Relaxed surfaces of BaSi3Mn3Co8P2 (P4/mmm)

Miller indices refer to the conventional cell with roughly a = 3.9 Å, c = 14.1 Å. A slab's termination, or an adsorbate's site, needn't be the most stable one. Unless it was free, the lattice is the bulk crystal's, which may come from another functional.

A (001) slab with Ba beyond the crystal's formula (3 Ba, 16 Co, 6 Mn, 4 P and 6 Si atoms), relaxed in r2SCAN:
35
Lattice="3.9222 0 0 0 3.9222 0 0 0 44.775" pbc="T T F"
Ba 1.961 1.961 8.254
P 0 0 9.791
Co 1.961 0 10.919
Co 0 1.961 10.919
Mn 0 0 12.348
Si 1.961 1.961 12.299
Co 1.961 0 13.729
Co 0 1.961 13.729
Si 0 0 15.138
Mn 1.961 1.961 15.139
Co 1.961 0 16.546
Co 0 1.961 16.546
Mn 0 0 17.93
Si 1.961 1.961 17.977
Co 1.961 0 19.368
Co 0 1.961 19.368
P 0 0 20.451
Ba 1.961 1.961 22.388
P 0 0 24.324
Co 1.961 0 25.407
Co 0 1.961 25.407
Mn 0 0 26.845
Si 1.961 1.961 26.798
Co 1.961 0 28.229
Co 0 1.961 28.229
Si 0 0 29.637
Mn 1.961 1.961 29.636
Co 1.961 0 31.046
Co 0 1.961 31.046
Mn 0 0 32.427
Si 1.961 1.961 32.476
Co 1.961 0 33.856
Co 0 1.961 33.856
P 0 0 34.984
Ba 1.961 1.961 36.521

A (001) slab (4 Ba, 32 Co, 12 Mn, 8 P and 12 Si atoms), relaxed in r2SCAN:
68
Lattice="5.5468 0 0 0 5.5468 0 0 0 44.775" pbc="T T F"
Ba 2.773 0 8.278
P 0 0 9.802
P 2.773 2.773 9.802
Co 1.356 1.417 10.901
Co 4.191 1.417 10.901
Co 1.356 4.129 10.901
Co 4.191 4.129 10.901
Mn 0 0 12.343
Si 2.773 0 12.298
Si 0 2.773 12.343
Mn 2.773 2.773 12.343
Co 1.391 1.382 13.734
Co 4.156 1.382 13.734
Co 1.391 4.164 13.734
Co 4.156 4.164 13.734
Si 0 0 15.143
Mn 0 2.773 15.143
Si 2.773 2.773 15.143
Mn 2.773 0 15.15
Co 1.386 1.388 16.553
Co 4.161 1.388 16.553
Co 1.386 4.159 16.553
Co 4.161 4.159 16.553
Mn 0 0 17.937
Mn 2.773 2.773 17.937
Si 2.773 0 17.984
Si 0 2.773 17.984
Co 1.387 1.387 19.373
Co 4.16 1.387 19.373
Co 1.387 4.16 19.373
Co 4.16 4.16 19.373
P 0 0 20.458
P 2.773 2.773 20.458
Ba 2.773 0 22.387
Ba 0 2.773 22.388
P 0 0 24.317
P 2.773 2.773 24.317
Co 1.387 1.387 25.403
Co 4.16 1.387 25.403
Co 1.387 4.16 25.403
Co 4.16 4.16 25.403
Mn 0 0 26.838
Si 2.773 0 26.791
Si 0 2.773 26.791
Mn 2.773 2.773 26.838
Co 1.388 1.386 28.222
Co 4.159 1.386 28.222
Co 1.388 4.161 28.222
Co 4.159 4.161 28.222
Si 0 0 29.632
Mn 2.773 0 29.632
Mn 0 2.773 29.625
Si 2.773 2.773 29.632
Co 1.382 1.391 31.041
Co 4.164 1.391 31.041
Co 1.382 4.156 31.041
Co 4.164 4.156 31.041
Mn 0 0 32.432
Si 2.773 0 32.432
Mn 2.773 2.773 32.432
Si 0 2.773 32.477
Co 1.417 1.356 33.874
Co 4.129 1.356 33.874
Co 1.417 4.191 33.874
Co 4.129 4.191 33.874
P 0 0 34.974
P 2.773 2.773 34.974
Ba 0 2.773 36.498
